Relaxed surfaces of Li3CoMn2O6 (C2)

Miller indices refer to the conventional cell with roughly a = 5.3 Å, b = 8.7 Å, c = 5.2 Å, beta = 112.0°. A slab's termination, or an adsorbate's site, needn't be the most stable one. Unless it was free, the lattice is the bulk crystal's, which may come from another functional.

A (131) slab with H2O added as an adsorbate (8 Co, 2 H, 24 Li, 16 Mn and 49 O atoms), relaxed in r2SCAN with the first 24 atoms held:
99
Lattice="8.5469 0 0 4.2185 12.1694 0 0 0 20.6091" pbc="T T F"
O 6.665 0.062 5.815
O 2.301 4.14 5.837
O 8.77 6.147 5.817
O 4.41 10.225 5.834
Li 4.203 0.04 5.937
O 4.296 2.11 5.924
O 4.135 5.944 5.923
Mn 2.145 6.077 5.913
Li 6.327 6.122 5.938
O 6.407 8.191 5.922
O 6.248 12.029 5.922
Mn 4.256 12.162 5.913
Li 2.169 2.04 5.985
Co 6.315 1.951 6.021
Mn 4.188 3.986 5.991
Li 8.755 4.071 5.992
Co 8.425 8.037 6.021
Li 4.285 8.121 5.984
Mn 6.298 10.071 5.985
Li 10.869 10.157 5.989
O 8.591 1.941 6.116
O 6.19 3.98 6.127
O 10.697 8.024 6.116
O 8.302 10.062 6.127
Li 8.576 6.069 7.949
Li 10.681 12.155 7.946
Li 4.234 2.03 7.956
Mn 8.565 2.006 8.008
O 8.385 3.947 7.968
Mn 6.39 4.045 8.006
Li 2.131 4.089 8.022
Co 4.247 6.032 7.986
Li 6.349 8.112 7.954
Mn 10.674 8.086 8.009
O 10.497 10.03 7.968
Mn 8.504 10.128 8.005
Li 4.231 10.165 8.006
Co 6.356 12.118 7.988
O 8.583 0.134 8.053
O 1.959 2.028 8.088
O 6.639 2.14 8.068
O 4.497 4.002 8.086
O 6.37 5.956 8.073
O 10.693 6.216 8.058
O 4.064 8.108 8.083
O 8.748 8.223 8.07
O 6.609 10.089 8.083
O 8.484 12.042 8.08
O 8.762 2.038 9.945
Mn 4.294 0.005 10.033
O 6.164 0.016 9.952
O 2.311 0.122 10.049
O 4.085 1.913 9.968
Mn 2.144 2.06 10.031
O 2.167 3.932 9.991
Co 8.581 4.115 10.028
O 6.404 4.176 9.958
Mn 6.397 6.091 10.028
O 8.266 6.098 9.95
O 6.191 7.997 9.956
Mn 4.254 8.145 10.026
O 10.87 8.117 9.951
O 4.265 10.017 9.965
Co 10.692 10.191 10.034
O 8.524 10.262 9.957
Li 4.294 12.143 10.033
Li 6.385 2.008 10.06
Li 4.242 4.086 10.08
Li 2.25 6.061 10.072
O 4.419 6.208 10.05
Li 8.517 8.081 10.062
Li 6.341 10.157 10.059
O 4.461 0.012 11.931
O 2.116 2.11 11.924
O 6.553 6.103 11.917
O 4.246 8.215 11.918
Li 8.506 1.944 12.023
Co 4.33 2.097 12.034
Li 6.587 3.925 12.047
Li 10.605 8.027 12.028
Co 6.451 8.225 12.019
Mn 6.449 0.039 12.08
O 6.376 1.924 12.097
Mn 2.084 4.088 12.11
O 8.654 4.158 12.069
O 10.445 5.995 12.111
Mn 8.534 6.126 12.083
O 8.478 8.015 12.095
Li 8.644 10.042 12.052
Mn 4.225 10.18 12.097
O 10.787 10.254 12.075
Li 6.278 12.104 12.06
O 12.592 12.092 12.083
Li 4.378 6.151 12.227
O 6.103 10.143 12.188
O 3.97 4.006 12.266
H 4.257 4.813 13.752
O 4.496 5.659 14.212
H 3.751 5.855 14.786

A (131) slab with H2O added as an adsorbate (8 Co, 2 H, 24 Li, 16 Mn and 49 O atoms), relaxed in r2SCAN with the first 24 atoms held:
99
Lattice="8.5469 0 0 4.2185 12.1694 0 0 0 20.6091" pbc="T T F"
O 3.99 3.905 5.815
O 6.099 9.99 5.815
O 6.382 1.848 5.86
O 10.5 5.889 5.914
Mn 8.565 6.032 5.918
O 8.493 7.933 5.86
O 12.606 11.973 5.914
Mn 10.672 12.116 5.918
Li 8.507 1.86 6.04
Co 4.416 2.078 6.046
Li 6.642 3.855 5.997
Mn 2.125 3.999 6.016
O 8.68 4.068 5.957
Li 4.312 5.967 5.992
Li 10.618 7.946 6.041
Co 6.525 8.162 6.046
Li 8.754 9.934 5.997
Mn 4.234 10.084 6.016
O 10.789 10.151 5.957
Li 6.434 12.047 5.991
O 2.156 2.05 6.115
O 6.54 6.057 6.098
O 4.263 8.135 6.115
O 8.648 12.141 6.098
O 2.329 0.036 7.983
Li 6.452 1.918 7.964
Mn 2.159 1.978 8.007
Li 4.26 3.979 7.99
Co 8.603 4.033 8.009
Li 2.2 5.978 7.997
Mn 6.424 6.02 7.996
O 4.44 6.119 7.982
Li 8.565 8 7.968
Mn 4.268 8.059 8.005
Li 6.372 10.06 7.991
Co 10.713 10.118 8.007
Li 4.323 12.066 7.989
Mn 8.53 12.106 7.996
O 4.095 1.837 8.095
O 8.767 1.95 8.079
O 2.174 3.849 8.106
O 6.441 4.1 8.068
O 8.295 6.032 8.058
O 6.203 7.922 8.095
O 10.874 8.032 8.082
O 4.285 9.931 8.102
O 8.545 10.182 8.075
O 10.4 12.116 8.055
O 0.045 0.049 9.963
O 1.951 1.928 9.957
Mn 8.571 1.915 10.025
O 6.636 2.06 9.971
O 4.543 3.931 9.966
Mn 6.427 3.968 10.027
Co 4.263 5.946 10.031
O 6.411 5.881 9.952
O 2.143 6.136 9.979
O 4.062 8.008 9.953
Mn 10.682 8.002 10.029
O 8.746 8.146 9.984
O 6.648 10.012 9.973
Mn 8.532 10.055 10.027
Co 6.372 12.035 10.038
O 8.514 11.965 9.951
Li 4.322 1.959 10.074
O 8.404 3.858 10.069
Li 2.085 3.985 10.074
Li 8.586 5.974 10.098
Li 6.439 8.035 10.077
O 10.51 9.945 10.057
Li 4.243 10.069 10.052
Li 10.705 12.074 10.075
O 8.553 1.831 11.91
O 6.265 3.925 11.905
O 10.689 7.938 11.915
O 8.376 10.023 11.922
Li 2.228 1.995 12.038
Li 4.322 8.095 12.034
Li 4.192 0 12.069
Co 6.359 1.845 12.058
O 4.334 2.022 12.11
Mn 4.273 3.909 12.084
O 2.358 4.058 12.112
O 4.169 5.877 12.095
Mn 2.192 5.969 12.099
Li 6.245 6.096 12.077
Co 8.465 7.964 12.066
O 6.442 8.115 12.117
Mn 6.369 10 12.086
O 4.445 10.131 12.097
Li 10.756 10.118 12.06
Mn 4.27 12.042 12.099
O 6.26 11.956 12.1
Li 8.549 3.88 12.212
O 10.931 12.082 12.179
O 8.846 6.053 12.254
H 8.544 5.217 13.719
O 8.31 4.374 14.189
H 9.019 4.216 14.816

A (131) slab with H2O added as an adsorbate (8 Co, 2 H, 24 Li, 16 Mn and 49 O atoms), relaxed in r2SCAN with the first 24 atoms held:
99
Lattice="8.5469 0 0 4.2185 12.1694 0 0 0 20.6091" pbc="T T F"
O 3.99 3.905 5.815
O 6.099 9.99 5.815
O 6.382 1.848 5.86
O 10.5 5.889 5.914
Mn 8.565 6.032 5.918
O 8.493 7.933 5.86
O 12.606 11.973 5.914
Mn 10.672 12.116 5.918
Li 8.507 1.86 6.04
Co 4.416 2.078 6.046
Li 6.642 3.855 5.997
Mn 2.125 3.999 6.016
O 8.68 4.068 5.957
Li 4.312 5.967 5.992
Li 10.618 7.946 6.041
Co 6.525 8.162 6.046
Li 8.754 9.934 5.997
Mn 4.234 10.084 6.016
O 10.789 10.151 5.957
Li 6.434 12.047 5.991
O 2.156 2.05 6.115
O 6.54 6.057 6.098
O 4.263 8.135 6.115
O 8.648 12.141 6.098
O 2.329 0.036 7.983
Li 6.451 1.923 7.964
Mn 2.16 1.978 8.006
Li 4.268 3.987 7.988
Co 8.604 4.036 8.008
Li 2.218 5.978 8
Mn 6.422 6.018 7.997
O 4.435 6.123 7.987
Li 8.56 7.998 7.97
Mn 4.271 8.059 8.006
Li 6.371 10.054 7.995
Co 10.712 10.117 8.008
Li 4.324 12.066 7.989
Mn 8.53 12.105 7.995
O 4.097 1.835 8.095
O 8.768 1.953 8.079
O 2.178 3.85 8.102
O 6.435 4.099 8.07
O 8.295 6.032 8.057
O 6.203 7.923 8.097
O 10.875 8.031 8.089
O 4.284 9.933 8.104
O 8.544 10.178 8.079
O 10.4 12.114 8.055
O 6.404 5.881 9.933
O 0.045 0.056 9.966
O 1.953 1.931 9.955
Mn 8.571 1.923 10.024
O 6.638 2.062 9.968
O 4.528 3.934 9.973
Mn 6.418 3.976 10.035
O 2.16 6.135 9.989
O 4.068 8.015 9.962
Mn 10.686 7.998 10.034
O 8.748 8.137 9.99
O 6.648 10.01 9.979
Mn 8.53 10.051 10.028
Co 6.373 12.037 10.036
O 8.514 11.961 9.951
Li 4.334 1.955 10.072
O 8.398 3.868 10.064
Li 2.171 3.984 10.052
Co 4.289 5.959 10.059
Li 8.57 5.979 10.084
Li 6.411 8.011 10.103
O 10.509 9.943 10.06
Li 4.239 10.081 10.051
Li 10.706 12.084 10.071
O 8.558 1.852 11.915
O 6.253 3.9 11.908
O 10.686 7.933 11.925
O 8.38 10.023 11.925
Li 2.234 1.977 12.036
Li 4.287 8.149 12.019
Li 4.194 0.003 12.063
Co 6.363 1.854 12.058
O 4.328 2.012 12.107
Mn 4.272 3.895 12.09
O 2.345 4.049 12.106
Li 8.692 3.984 12.054
O 4.164 5.868 12.129
Mn 2.205 5.964 12.118
Co 8.45 7.943 12.05
O 6.437 8.137 12.144
Mn 6.371 10.015 12.091
O 4.445 10.147 12.1
Li 10.721 10.135 12.059
O 6.262 11.971 12.099
Mn 4.271 12.056 12.099
O 10.933 12.093 12.181
O 8.871 6.01 12.266
Li 6.093 6.158 12.499
H 7.942 5.817 13.585
O 7.114 5.73 14.147
H 7.234 6.321 14.892

A (131) slab with H2O added as an adsorbate (8 Co, 2 H, 24 Li, 16 Mn and 49 O atoms), relaxed in r2SCAN with the first 24 atoms held:
99
Lattice="8.5469 0 0 4.2185 12.1694 0 0 0 20.6091" pbc="T T F"
O 3.99 3.905 5.815
O 6.099 9.99 5.815
O 6.382 1.848 5.86
O 10.5 5.889 5.914
Mn 8.565 6.032 5.918
O 8.493 7.933 5.86
O 12.606 11.973 5.914
Mn 10.672 12.116 5.918
Li 8.507 1.86 6.04
Co 4.416 2.078 6.046
Li 6.642 3.855 5.997
Mn 2.125 3.999 6.016
O 8.68 4.068 5.957
Li 4.312 5.967 5.992
Li 10.618 7.946 6.041
Co 6.525 8.162 6.046
Li 8.754 9.934 5.997
Mn 4.234 10.084 6.016
O 10.789 10.151 5.957
Li 6.434 12.047 5.991
O 2.156 2.05 6.115
O 6.54 6.057 6.098
O 4.263 8.135 6.115
O 8.648 12.141 6.098
O 2.329 0.036 7.983
Li 6.451 1.922 7.964
Mn 2.16 1.978 8.006
Li 4.267 3.986 7.988
Co 8.604 4.036 8.008
Li 2.215 5.979 8
Mn 6.422 6.018 7.997
O 4.436 6.122 7.986
Li 8.56 7.999 7.969
Mn 4.271 8.059 8.006
Li 6.371 10.054 7.995
Co 10.713 10.117 8.008
Li 4.324 12.066 7.989
Mn 8.53 12.105 7.995
O 4.096 1.835 8.095
O 8.768 1.953 8.079
O 2.178 3.85 8.102
O 6.436 4.099 8.069
O 8.295 6.033 8.057
O 6.203 7.923 8.096
O 10.875 8.032 8.088
O 4.284 9.933 8.103
O 8.544 10.179 8.078
O 10.4 12.114 8.055
O 6.404 5.882 9.934
O 0.045 0.056 9.966
O 1.952 1.931 9.955
Mn 8.571 1.922 10.023
O 6.638 2.062 9.968
O 4.529 3.933 9.972
Mn 6.418 3.976 10.033
O 2.157 6.135 9.988
O 4.067 8.014 9.961
Mn 10.686 7.999 10.034
O 8.748 8.138 9.99
O 6.648 10.01 9.978
Mn 8.53 10.052 10.028
Co 6.373 12.037 10.036
O 8.514 11.962 9.95
Li 4.336 1.954 10.072
O 8.398 3.868 10.063
Li 2.168 3.984 10.053
Co 4.286 5.958 10.056
Li 8.574 5.982 10.081
Li 6.414 8.012 10.102
O 10.508 9.943 10.06
Li 4.243 10.078 10.051
Li 10.707 12.081 10.072
O 8.557 1.852 11.914
O 6.255 3.904 11.908
O 10.685 7.933 11.924
O 8.38 10.023 11.924
Li 2.233 1.978 12.037
Co 8.45 7.943 12.05
Li 4.297 8.139 12.023
Li 4.196 0.003 12.064
Co 6.364 1.854 12.058
O 4.331 2.013 12.107
Mn 4.271 3.896 12.09
O 2.345 4.048 12.106
Li 8.685 3.989 12.051
O 4.164 5.867 12.124
Mn 2.202 5.963 12.119
O 6.437 8.136 12.14
Mn 6.372 10.014 12.091
O 4.446 10.146 12.1
Li 10.727 10.131 12.059
O 6.262 11.971 12.098
Mn 4.271 12.055 12.098
O 10.933 12.093 12.18
O 8.87 6.009 12.27
Li 6.109 6.127 12.455
H 7.924 5.843 13.615
O 7.084 5.764 14.152
H 7.137 6.441 14.831

A (131) slab with H2O added as an adsorbate (8 Co, 2 H, 24 Li, 16 Mn and 49 O atoms), relaxed in r2SCAN with the first 24 atoms held:
99
Lattice="8.5469 0 0 4.2185 12.1694 0 0 0 20.6091" pbc="T T F"
O 6.665 0.062 5.815
O 2.301 4.14 5.837
O 8.77 6.147 5.817
O 4.41 10.225 5.834
Li 4.203 0.04 5.937
O 4.296 2.11 5.924
O 4.135 5.944 5.923
Mn 2.145 6.077 5.913
Li 6.327 6.122 5.938
O 6.407 8.191 5.922
O 6.248 12.029 5.922
Mn 4.256 12.162 5.913
Li 2.169 2.04 5.985
Co 6.315 1.951 6.021
Mn 4.188 3.986 5.991
Li 8.755 4.071 5.992
Co 8.425 8.037 6.021
Li 4.285 8.121 5.984
Mn 6.298 10.071 5.985
Li 10.869 10.157 5.989
O 8.591 1.941 6.116
O 6.19 3.98 6.127
O 10.697 8.024 6.116
O 8.302 10.062 6.127
Li 8.57 6.066 7.946
Li 10.683 12.162 7.95
Li 4.245 2.031 7.958
Mn 8.563 2.005 8.009
O 8.389 3.944 7.971
Mn 6.395 4.048 8.006
Li 2.126 4.083 8.018
Co 4.249 6.032 7.991
Li 6.357 8.108 7.954
Mn 10.673 8.087 8.007
O 10.496 10.03 7.968
Mn 8.504 10.131 8.004
Li 4.237 10.166 8.007
Co 6.358 12.12 7.991
O 8.584 0.131 8.053
O 1.957 2.027 8.093
O 6.64 2.138 8.07
O 4.499 4.003 8.087
O 6.376 5.957 8.075
O 10.691 6.215 8.053
O 4.064 8.106 8.085
O 8.746 8.226 8.069
O 6.609 10.089 8.082
O 8.484 12.046 8.082
O 6.419 4.179 9.945
O 10.867 8.115 9.947
Mn 4.297 0.008 10.034
O 6.167 0.017 9.957
O 4.081 1.919 9.971
O 8.755 2.03 9.953
Mn 2.141 2.061 10.036
O 2.156 3.929 9.99
Co 8.566 4.101 10.046
Li 2.161 6.054 10.034
Mn 6.41 6.086 10.038
O 8.284 6.1 9.952
O 6.188 7.998 9.956
Mn 4.253 8.139 10.027
O 4.265 10.01 9.968
Co 10.691 10.19 10.031
O 8.526 10.266 9.958
Li 4.296 12.132 10.033
O 2.314 0.121 10.055
Li 6.425 2.031 10.089
Li 4.256 4.071 10.07
O 4.423 6.198 10.058
Li 8.518 8.089 10.061
Li 6.345 10.143 10.06
O 4.461 0.016 11.933
O 2.119 2.112 11.929
O 6.588 6.127 11.917
O 4.23 8.194 11.921
Li 8.515 1.913 12.015
Co 4.353 2.113 12.019
Li 10.59 8.064 12.031
Co 6.443 8.203 12.021
Li 8.631 10.037 12.048
Mn 6.451 0.026 12.083
O 6.384 1.905 12.12
Mn 2.079 4.086 12.121
O 8.67 4.173 12.093
O 10.481 6.001 12.095
Li 4.112 6.068 12.057
Mn 8.554 6.144 12.084
O 8.498 8.026 12.091
Mn 4.225 10.164 12.098
O 10.786 10.241 12.074
Li 6.295 12.093 12.062
O 12.594 12.074 12.088
O 6.103 10.123 12.193
O 3.952 4.037 12.281
Li 6.703 3.941 12.399
H 4.932 4.182 13.632
O 5.783 4.254 14.148
H 5.759 3.547 14.797

A (131) slab (8 Co, 24 Li, 16 Mn and 48 O atoms), relaxed in r2SCAN with the first 24 atoms held:
96
Lattice="8.5469 0 0 4.2185 12.1694 0 0 0 20.6091" pbc="T T F"
O 3.99 3.905 5.815
O 6.099 9.99 5.815
O 6.382 1.848 5.86
O 10.5 5.889 5.914
Mn 8.565 6.032 5.918
O 8.493 7.933 5.86
O 12.606 11.973 5.914
Mn 10.672 12.116 5.918
Li 8.507 1.86 6.04
Co 4.416 2.078 6.046
Li 6.642 3.855 5.997
Mn 2.125 3.999 6.016
O 8.68 4.068 5.957
Li 4.312 5.967 5.992
Li 10.618 7.946 6.041
Co 6.525 8.162 6.046
Li 8.754 9.934 5.997
Mn 4.234 10.084 6.016
O 10.789 10.151 5.957
Li 6.434 12.047 5.991
O 2.156 2.05 6.115
O 6.54 6.057 6.098
O 4.263 8.135 6.115
O 8.648 12.141 6.098
O 2.329 0.036 7.984
Li 6.451 1.919 7.965
Mn 2.159 1.976 8.007
Li 4.264 3.981 7.989
Co 8.604 4.034 8.008
Li 2.213 5.981 7.993
Mn 6.421 6.021 7.996
O 4.438 6.122 7.982
Li 8.56 8.002 7.968
Mn 4.269 8.06 8.006
Li 6.372 10.06 7.992
Co 10.713 10.118 8.008
Li 4.322 12.065 7.991
Mn 8.53 12.105 7.996
O 4.095 1.836 8.095
O 8.766 1.951 8.081
O 2.176 3.848 8.102
O 6.435 4.1 8.073
O 8.292 6.031 8.057
O 6.205 7.923 8.095
O 10.877 8.035 8.082
O 4.286 9.933 8.103
O 8.545 10.181 8.075
O 10.4 12.116 8.055
O 0.044 0.052 9.967
O 1.95 1.928 9.956
Mn 8.57 1.918 10.027
O 6.634 2.062 9.973
O 4.533 3.928 9.972
Mn 6.421 3.969 10.031
O 6.402 5.881 9.952
Co 4.27 5.954 10.044
O 2.158 6.137 9.969
O 4.066 8.013 9.956
Mn 10.685 8.001 10.029
O 8.749 8.144 9.979
O 6.648 10.012 9.974
Mn 8.533 10.052 10.029
Co 6.373 12.036 10.039
O 8.515 11.963 9.951
Li 4.338 1.95 10.075
O 8.395 3.861 10.06
Li 2.157 3.981 10.052
Li 8.598 5.985 10.08
Li 6.423 8.038 10.08
O 10.51 9.946 10.058
Li 4.244 10.071 10.056
Li 10.707 12.075 10.076
O 8.554 1.844 11.917
O 6.262 3.925 11.92
O 10.68 7.931 11.916
O 8.381 10.015 11.921
Li 2.223 1.986 12.039
Li 4.306 8.1 12.041
Li 4.193 0.002 12.069
Co 6.366 1.852 12.062
O 4.336 2.02 12.112
Mn 4.261 3.905 12.086
O 2.336 4.045 12.099
Li 8.672 4.031 12.06
O 4.159 5.865 12.105
Mn 2.171 5.962 12.103
Li 6.263 6.093 12.075
Co 8.463 7.928 12.054
O 6.446 8.111 12.116
Mn 6.375 9.997 12.088
O 4.448 10.133 12.1
Li 10.723 10.124 12.061
Mn 4.273 12.044 12.1
O 6.262 11.957 12.099
O 8.838 6.006 12.185
O 10.933 12.088 12.181
